Relaxed surfaces of InZnI3 (P42/nmc)

Miller indices refer to the conventional cell with roughly a = 8.4 Å, c = 20.5 Å. A slab's termination, or an adsorbate's site, needn't be the most stable one. Unless it was free, the lattice is the bulk crystal's, which may come from another functional.

A (211) slab (72 I, 24 In and 24 Zn atoms), relaxed in r2SCAN+rVV10 with the first 54 atoms held:
120
Lattice="18.7655 0 0 -7.5062 20.9197 0 0 0 27.9472" pbc="T T F"
I 6.577 9.617 11.547
I -2.789 9.623 11.58
I -6.576 20.086 11.598
I 2.789 20.08 11.563
Zn -1.862 18.509 11.851
In 3.753 1.347 12.127
In 13.136 1.515 12.097
In 9.383 11.806 12.127
In 0 11.639 12.158
Zn 7.491 15.564 12.404
I 6.559 3.536 12.708
I 15.925 3.53 12.675
I 2.84 13.993 12.692
I 12.206 13.987 12.657
I 5.63 17.295 13.034
I 0 6.655 13.067
I 9.383 6.697 13.059
I -3.753 17.157 13.059
Zn 4.699 5.273 13.334
Zn 14.067 5.268 13.305
I 2.789 9.957 13.41
I 12.188 9.963 13.443
I -0.93 20.413 13.393
I 8.47 20.42 13.427
Zn -5.645 18.849 13.712
In 5.63 12.311 13.943
In 0 1.515 14.004
In 9.383 1.683 13.974
In -3.753 12.143 13.974
Zn 3.768 15.897 14.235
I 2.841 3.87 14.537
I 12.207 3.864 14.504
I 8.419 14.326 14.52
Zn 0.931 8.553 14.613
Zn 10.328 8.558 14.642
I -0.946 14.333 14.554
I 15.012 7.13 14.888
I 5.63 7.172 14.88
I 11.259 17.451 14.913
I 1.877 17.589 14.888
I -0.929 10.29 15.239
I 8.47 10.296 15.272
I -4.717 20.753 15.255
I 4.683 20.759 15.29
Zn 9.398 19.183 15.544
In 15.012 2.02 15.82
In 5.63 2.188 15.789
In 1.877 12.48 15.82
In 11.259 12.312 15.85
Zn -0.015 16.237 16.096
I 4.699 14.66 16.349
I -0.947 4.209 16.4
I 8.419 4.203 16.367
I -4.666 14.666 16.384
I 14.158 12.648 7.179
I 1.024 19.756 7.898
In -2.188 9.613 8.362
I 4.601 2.849 8.599
In 4.177 20.108 8.621
I 14.332 2.839 8.801
I -1.826 6.467 9.072
I 10.294 13.25 9.058
Zn -4.307 14.244 9.075
I 3.831 16.957 9.082
I 7.536 5.98 9.322
I -5.634 16.432 9.284
I 10.301 9.245 9.625
I 0.882 9.493 9.705
I -2.773 19.858 9.823
Zn 1.751 18.221 9.922
Zn 3.106 4.119 10.102
Zn 12.69 4.263 10.06
In 12.674 11.33 10.146
In 7.279 0.955 10.165
In 17.067 1.163 10.535
In 4.175 11.339 10.491
Zn 11.167 15.156 10.549
I 10.501 3.155 10.632
I 0.727 3.388 10.668
Zn 8.472 7.774 10.782
I -2.652 13.701 10.897
I 6.573 13.664 10.857
Zn -0.839 7.895 10.958
I 13.206 6.504 11.146
I -0.035 16.786 11.094
I 9.326 16.934 11.109
I 3.719 6.371 11.169
I 11.195 7.247 16.76
I 1.822 7.302 16.76
I 7.563 17.826 16.824
I -1.843 17.87 16.89
I 8.369 0.087 16.975
Zn 6.497 5.885 17.008
I 17.83 0.203 17.052
Zn 15.988 6.1 17.105
I 14.099 10.55 17.115
I 4.564 10.573 17.249
In 2.05 2.593 17.404
Zn 5.736 19.588 17.376
In 11.235 2.464 17.789
Zn 12.077 9.323 17.933
Zn 2.334 9.506 17.88
In -2.194 13.12 17.873
I 4.684 4.392 18.242
Zn -3.875 16.567 18.152
I 14.147 4.547 18.259
I 0.897 14.96 18.251
In 7.769 10.595 18.497
I 3.819 18.241 18.659
I -5.584 18.322 18.665
I 7.381 7.543 18.802
I -1.871 7.715 18.772
Zn 2.399 20.358 18.868
I 14.032 0.583 18.952
In 16.661 2.819 19.18
In 3.432 13.296 19.184
I 0.994 10.915 19.43
I 10.771 10.371 19.786
I -2.927 15.138 20.105
I 10.18 1.113 20.696

A (322) slab (120 I, 40 In and 40 Zn atoms), relaxed in r2SCAN+rVV10 with the first 80 atoms held:
200
Lattice="22.2256 0 0 9.5065 28.7263 0 0 0 25.2352" pbc="T T F"
Zn 25.187 24.773 10.692
I 4.268 10.205 10.794
I 15.395 10.235 10.774
I 9.035 24.597 10.774
I 20.133 24.568 10.795
I 6.433 6.452 10.935
I 17.416 6.495 10.904
In 14.282 13.662 10.915
In 25.236 13.714 10.877
I 11.147 20.828 10.926
I 22.299 20.815 10.935
In 30.148 28.025 10.915
In 18.877 28.077 10.877
I 8.415 2.704 11.024
I 19.543 2.733 11.004
I 13.183 17.095 11.004
I 24.281 17.067 11.026
Zn 14.489 2.57 11.165
Zn 14.872 27.578 11.237
Zn 10.107 13.19 11.255
Zn 4.175 5.375 11.71
Zn 8.916 19.713 11.728
Zn 22.018 15.995 11.8
I 12.226 1.499 11.939
I 5.866 15.862 11.941
I 1.099 1.47 11.961
I 7.848 12.113 12.03
I 16.964 15.832 11.961
I 12.641 26.463 12.039
I 23.714 26.476 12.03
In 11.271 4.851 12.088
In 22.226 4.903 12.05
I 19.091 12.07 12.061
In 27.137 19.214 12.088
In 15.866 19.267 12.05
I 21.112 8.33 12.191
I 10.014 8.36 12.171
I 14.753 22.695 12.191
I 25.88 22.723 12.17
Zn 20.827 22.519 12.273
I 2.697 7.08 13.044
Zn 18.849 7.256 12.962
I 18.564 21.445 13.044
I 13.796 7.052 13.065
In 12.539 10.561 13.148
I 7.436 21.415 13.064
In 28.405 24.924 13.148
I 4.809 3.312 13.196
I 15.962 3.299 13.205
In 23.81 10.508 13.185
I 9.602 17.662 13.205
I 20.585 17.705 13.174
In 17.45 24.872 13.185
I 11.584 13.913 13.295
I 22.712 13.943 13.275
I 16.352 28.305 13.274
I 27.45 28.276 13.296
Zn 17.658 13.78 13.436
Zn 8.535 10.062 13.507
Zn 13.275 24.4 13.525
Zn 2.578 2.197 13.999
Zn 7.344 16.585 13.981
Zn 25.187 27.205 14.07
I 4.268 12.68 14.231
I 15.395 12.708 14.21
I 20.133 27.042 14.231
I 9.035 27.071 14.211
In 9.528 1.75 14.32
I 6.303 8.947 14.31
I 17.377 8.96 14.3
In 25.394 16.113 14.32
I 11.017 23.323 14.3
I 22.26 23.28 14.331
In 20.799 1.698 14.358
I 19.543 5.207 14.44
In 14.44 16.061 14.358
I 13.183 19.57 14.441
Zn 14.489 5.002 14.544
I 8.415 5.178 14.462
I 24.281 19.54 14.461
I 18.489 22.421 6.457
I 22.307 20.498 6.733
I 14.801 7.417 7.152
I 3.999 7.853 7.311
In 15.685 10.392 7.3
I 24.204 14.692 7.325
I 8.708 22.113 7.316
I 6.774 3.939 7.419
I 17.978 3.887 7.374
I 11.554 18.244 7.42
In 30.295 25.945 7.374
In 25.38 11.302 7.591
Zn 19.902 20.658 7.586
I 8.25 0.048 7.724
In 20.912 2.678 7.821
I 13.003 14.332 7.798
I 28.867 28.629 7.776
In 14.673 17.333 7.888
In 18.966 25.618 7.914
In 10.011 3.365 7.951
I 18.713 9.801 8.365
I 21.649 27.804 8.378
I 5.755 13.418 8.474
I 12.495 23.883 8.535
I 7.766 9.557 8.565
I 25.945 20.352 8.558
I 23.764 24.109 8.561
I 10.562 27.823 8.567
I 16.887 13.62 8.674
I 21.16 6.047 8.772
Zn 22.358 13.823 8.797
Zn 23.627 21.525 8.825
Zn 11.652 16.191 8.943
Zn 6.897 1.92 8.961
In 26.936 17.09 8.981
I 10.183 6.187 9.066
Zn 5.612 8.19 9.229
I 14.941 20.341 9.152
Zn 10.296 22.558 9.208
I 18.909 19.127 9.287
Zn 18.906 4.9 9.529
I 22.583 11.405 9.497
In 13.028 7.899 9.551
I 13.762 4.514 9.734
I 2.737 4.604 9.723
I 20.555 15.339 9.697
I 7.538 18.924 9.663
I 15.87 0.846 9.793
I 4.619 0.895 9.8
In 23.769 7.643 9.806
Zn 6.481 11.385 9.827
In 17.371 22.182 9.758
In 28.495 22.232 9.839
Zn 11.263 25.727 9.828
I 27.37 25.79 9.79
Zn 17.608 11.498 9.949
I 9.366 15.26 9.866
I 16.165 25.746 9.907
I 11.485 11.394 10.07
Zn 23.091 28.474 10.31
Zn 16.585 1.301 14.925
I 28.191 18.381 15.165
I 23.511 4.029 15.328
Zn 22.068 18.277 15.286
I 3.325 0.154 15.435
I 14.299 0.203 15.442
Zn 6.188 4.048 15.407
I 12.306 3.985 15.446
In 11.181 7.543 15.397
I 8.084 14.515 15.369
Zn 10.969 18.39 15.408
In 15.907 22.132 15.429
In 22.305 7.593 15.477
I 19.121 14.436 15.538
I 14.713 25.171 15.512
I 25.914 25.261 15.501
I 9.912 10.851 15.572
I 17.093 18.37 15.738
In 26.648 21.876 15.684
Zn 20.77 24.875 15.706
I 20.767 10.648 15.948
Zn 7.154 7.217 16.027
Zn 11.838 21.585 16.006
I 24.735 9.434 16.084
I 29.493 23.588 16.169
In 12.74 12.685 16.254
Zn 5.798 13.584 16.292
Zn 10.554 27.855 16.274
Zn 16.049 8.25 16.41
Zn 17.318 15.952 16.438
I 18.516 23.728 16.463
I 22.789 16.155 16.561
I 6.888 1.952 16.668
I 15.912 5.666 16.674
I 4.955 5.892 16.7
I 13.731 9.423 16.677
I 9.684 20.218 16.67
I 11.695 16.357 16.761
I 18.027 1.971 16.858
I 20.963 19.974 16.871
In 20.71 4.157 17.321
In 25.003 12.442 17.348
In 29.665 26.41 17.284
I 26.673 15.443 17.438
In 18.764 27.097 17.414
I 21.92 1 17.511
I 10.809 1.146 17.459
Zn 19.774 9.117 17.649
In 14.296 18.473 17.644
I 5.897 11.531 17.815
I 10.677 25.836 17.816
In 9.381 3.83 17.862
I 8.742 7.662 17.919
I 15.472 15.082 17.91
In 23.991 19.383 17.935
I 13.451 21.922 17.924
I 21.698 25.888 17.861
I 24.875 22.358 18.083
I 17.369 9.277 18.503
I 21.187 7.354 18.778

A (112) slab (48 I, 16 In and 16 Zn atoms), relaxed in r2SCAN+rVV10 with the first 32 atoms held:
80
Lattice="11.8683 0 0 0 23.7572 0 0 0 26.6223" pbc="T T F"
Zn 4.439 11.326 11.288
Zn 7.429 23.205 11.288
I 0.027 9.207 11.765
I 5.907 9.208 11.764
I 5.961 21.086 11.764
I 11.841 21.086 11.765
I 2.966 4.16 12.311
I 8.902 4.187 12.264
I 8.902 16.039 12.311
I 2.966 16.066 12.264
Zn 1.495 2.044 12.785
Zn 10.373 13.922 12.785
In 0 5.95 13.311
In 5.934 5.95 13.311
I 8.901 11.81 13.265
In 0 17.828 13.311
In 5.934 17.828 13.311
I 2.967 23.688 13.265
I 8.901 0.089 13.357
I 2.967 11.968 13.357
Zn 1.495 9.855 13.837
Zn 10.373 21.734 13.837
I 2.966 7.739 14.312
I 8.902 19.617 14.312
I 8.902 7.712 14.359
I 2.966 19.59 14.359
I 0.027 2.692 14.857
I 5.907 2.691 14.858
I 5.961 14.57 14.858
I 11.841 14.571 14.857
Zn 4.439 0.573 15.335
Zn 7.429 12.452 15.335
I 8.755 7.393 7.337
I 3.203 19.272 7.344
I 9.01 3.006 8.147
I 2.945 14.907 8.124
Zn 4.126 17.16 8.34
Zn 7.884 5.3 8.376
In 5.51 22.354 8.728
I 8.775 22.438 9.147
I 2.982 10.641 9.205
I 6.207 17.375 9.737
I 0.062 17.574 9.717
I 5.821 5.461 9.813
I 11.815 5.735 9.89
Zn 10.538 3.562 10.228
Zn 1.427 15.413 10.229
I 5.832 1.291 10.507
In 3.094 7.88 10.541
In 8.847 7.872 10.64
I 0.051 1.409 10.707
I 11.817 13.33 10.683
I 5.905 13.307 10.764
In 2.699 19.25 10.777
In 8.948 19.47 10.791
In 8.983 4.524 15.39
In 3.071 4.476 15.615
In 8.617 16.16 15.811
In 2.96 16.272 15.751
I 0.043 10.356 16.039
I 6.067 10.463 16.049
I 11.801 22.303 15.983
I 6.015 22.507 16.186
Zn 10.341 8.297 16.429
Zn 1.384 20.15 16.372
I 0.039 18.011 16.853
I 6.143 18.4 16.984
I 0.12 6.29 17.05
I 5.757 6.272 17.102
I 3.087 1.392 17.491
I 8.845 13.237 17.535
In 0.029 13.32 17.739
In 6.344 1.383 17.904
In 11.863 3.319 18.106
Zn 4.017 18.406 18.331
Zn 7.903 6.377 18.376
I 2.839 20.679 18.551
I 8.989 8.679 18.653
I 3.122 16.265 19.248
I 8.899 4.307 19.426

A (321) slab (120 I, 40 In and 40 Zn atoms), relaxed in r2SCAN+rVV10 with the first 74 atoms held:
200
Lattice="23.7572 0 0 8.9346 26.3792 0 0 0 25.9425" pbc="T T F"
I 12.172 4.832 10.98
I 24.05 4.844 11.033
I 16.653 18.004 11.011
I 28.504 18.05 11
I 4.415 3.816 11.242
I 16.293 3.816 11.242
I 8.845 16.984 11.247
I 20.882 17.073 11.226
I 20.499 2.836 11.44
Zn 11.326 9.717 11.414
Zn 27.684 22.882 11.396
I 8.62 2.848 11.493
I 24.98 16.008 11.472
I 13.074 16.054 11.461
Zn 19.872 21.856 11.633
In 11.879 1.335 11.815
In 23.757 1.335 11.815
In 28.077 14.441 11.834
In 16.494 14.608 11.796
Zn 24.699 7.193 11.997
I 12.193 26.201 12.136
Zn 16.887 6.167 12.234
I 7.739 12.995 12.169
I 19.59 13.041 12.158
Zn 9.487 19.332 12.215
I 24.072 26.213 12.189
I 23.688 11.976 12.403
I 11.968 12.065 12.383
I 16.398 25.234 12.388
I 28.277 25.234 12.388
I 4.16 11.045 12.619
I 16.066 11 12.629
I 8.641 24.218 12.65
I 20.52 24.205 12.597
Zn 6.502 3.643 12.817
In 19.163 9.433 12.99
In 7.58 9.599 12.952
In 11.899 22.705 12.971
In 23.778 22.705 12.971
Zn 20.24 15.388 13.126
I 10.676 8.032 13.313
I 22.582 7.986 13.324
I 15.157 21.205 13.345
I 27.035 21.193 13.293
I 3.054 7.056 13.539
I 14.774 6.967 13.56
I 7.4 20.177 13.555
I 19.278 20.177 13.555
Zn 9.855 12.864 13.709
Zn 26.19 26.079 13.727
I 7.152 5.99 13.784
I 19.003 6.036 13.774
I 11.605 19.198 13.753
I 23.484 19.21 13.806
Zn 25.801 11.838 13.945
In 10.249 4.424 14.147
In 22.423 4.59 14.108
In 14.864 17.696 14.128
In 26.742 17.696 14.128
Zn 15.805 23.555 14.31
I 18.122 16.183 14.449
I 1.762 3.023 14.471
I 13.668 2.977 14.481
Zn 15.416 9.314 14.528
I 6.243 16.195 14.502
Zn 7.993 22.529 14.547
I 5.86 1.958 14.716
I 17.897 2.047 14.696
I 10.449 15.216 14.7
I 22.327 15.216 14.7
I 10.089 1.028 14.932
I 21.995 0.982 14.942
I 26.449 14.188 14.91
I 14.571 14.2 14.963
In 16.779 17.71 6.473
I 23.365 6.295 6.778
In 17.309 7.425 7.248
In 9.812 20.441 7.187
I 15.198 20.212 7.336
I 3.518 4.698 7.525
I 10.89 6.683 7.499
I 27.1 19.888 7.536
I 7.378 18.702 7.725
I 19.364 18.954 7.744
I 14.914 5.585 7.751
I 19.273 4.838 7.935
I 23.642 17.832 7.95
I 11.731 17.911 7.89
I 7.497 4.586 7.959
In 26.484 16.563 8.119
In 10.825 3.411 8.341
In 22.62 3.5 8.366
Zn 23.382 7.973 8.633
I 18.028 15.06 8.612
I 1.662 1.33 8.657
I 5.961 0.843 8.771
I 17.847 0.869 8.842
I 22.313 13.839 8.781
I 13.661 1.631 8.875
Zn 3.945 2.49 8.882
I 10.489 13.986 8.922
I 6.204 14.692 8.95
In 19.635 12.339 9.029
Zn 12.907 6.581 9.099
Zn 29.142 19.716 9.081
I 30.939 26.046 9.096
I 19.069 26.087 9.108
Zn 5.431 5.471 9.175
I 21.258 9.227 9.177
In 5.807 11.784 9.202
I 14.758 12.775 9.176
I 26.365 12.833 9.175
In 22.54 24.967 9.309
Zn 18.819 17.333 9.648
I 13.689 23.228 9.629
Zn 18.321 3.29 9.754
Zn 10.915 16.429 9.812
In 10.483 24.433 9.798
I 9.221 9.946 9.927
I 25.588 23.127 9.921
I 25.437 8.681 9.955
In 13.854 19.604 9.981
I 5.661 7.795 10.138
I 13.468 8.929 10.109
In 25.048 19.455 10.134
I 17.792 22.023 10.08
I 29.807 22.087 10.109
Zn 12.702 13.699 10.223
Zn 19.933 0.454 10.297
In 8.952 6.534 10.319
I 10.066 21.019 10.336
I 17.506 7.912 10.396
I 21.962 21.137 10.376
Zn 24.264 13.673 10.467
Zn 14.188 25.528 10.636
In 20.705 6.45 10.922
Zn 18.396 24.411 10.853
In 6.037 12.582 15.021
Zn 17.281 21 15.089
Zn 21.489 19.882 15.306
Zn 2.478 5.359 15.475
I 9.236 11.119 15.546
In 17.79 12.498 15.624
Zn 6.809 18.577 15.645
I 13.715 24.274 15.567
I 25.611 24.391 15.607
Zn 14.041 5.332 15.72
I 13.274 10.103 15.834
I 21.082 11.236 15.804
I 29.627 23.324 15.833
In 10.629 25.955 15.808
I 17.885 23.388 15.862
I 17.521 9.085 16.016
I 25.062 10.351 15.988
I 10.089 22.284 16.022
In 21.822 25.807 15.961
Zn 15.828 2.602 16.13
In 25.194 20.978 16.145
Zn 8.421 15.741 16.188
Zn 7.924 1.698 16.294
I 21.988 22.183 16.314
In 13.137 20.443 16.634
In 20.936 7.247 16.741
I 24.135 6.198 16.767
I 11.984 6.257 16.766
I 5.484 9.804 16.766
Zn 13.836 12.451 16.843
Zn 21.311 13.561 16.767
I 16.608 19.324 16.835
I 28.495 19.364 16.847
In 7.107 6.692 16.913
Zn 30.292 25.695 16.861
I 20.538 4.339 16.993
I 16.254 5.045 17.021
Zn 22.797 16.541 17.061
I 13.081 17.4 17.067
I 8.896 18.162 17.101
I 4.43 5.193 17.162
I 20.781 18.189 17.171
I 8.714 3.971 17.33
Zn 27.117 11.058 17.309
I 25.081 17.702 17.286
In 27.88 15.532 17.577
In 15.918 15.621 17.602
In 24.016 2.468 17.824
I 3.101 1.199 17.993
I 7.469 14.193 18.007
I 19.245 14.445 17.984
I 15.012 1.12 18.053
I 7.378 0.077 18.199
I 19.364 0.33 18.218
I 11.828 13.446 18.192
I 15.853 12.348 18.443
I 23.224 14.333 18.417
I 32.334 25.523 18.407
I 20.479 25.199 18.606
In 9.434 11.606 18.694
In 25.865 24.969 18.756
I 27.134 12.737 19.165
In 9.963 1.322 19.469
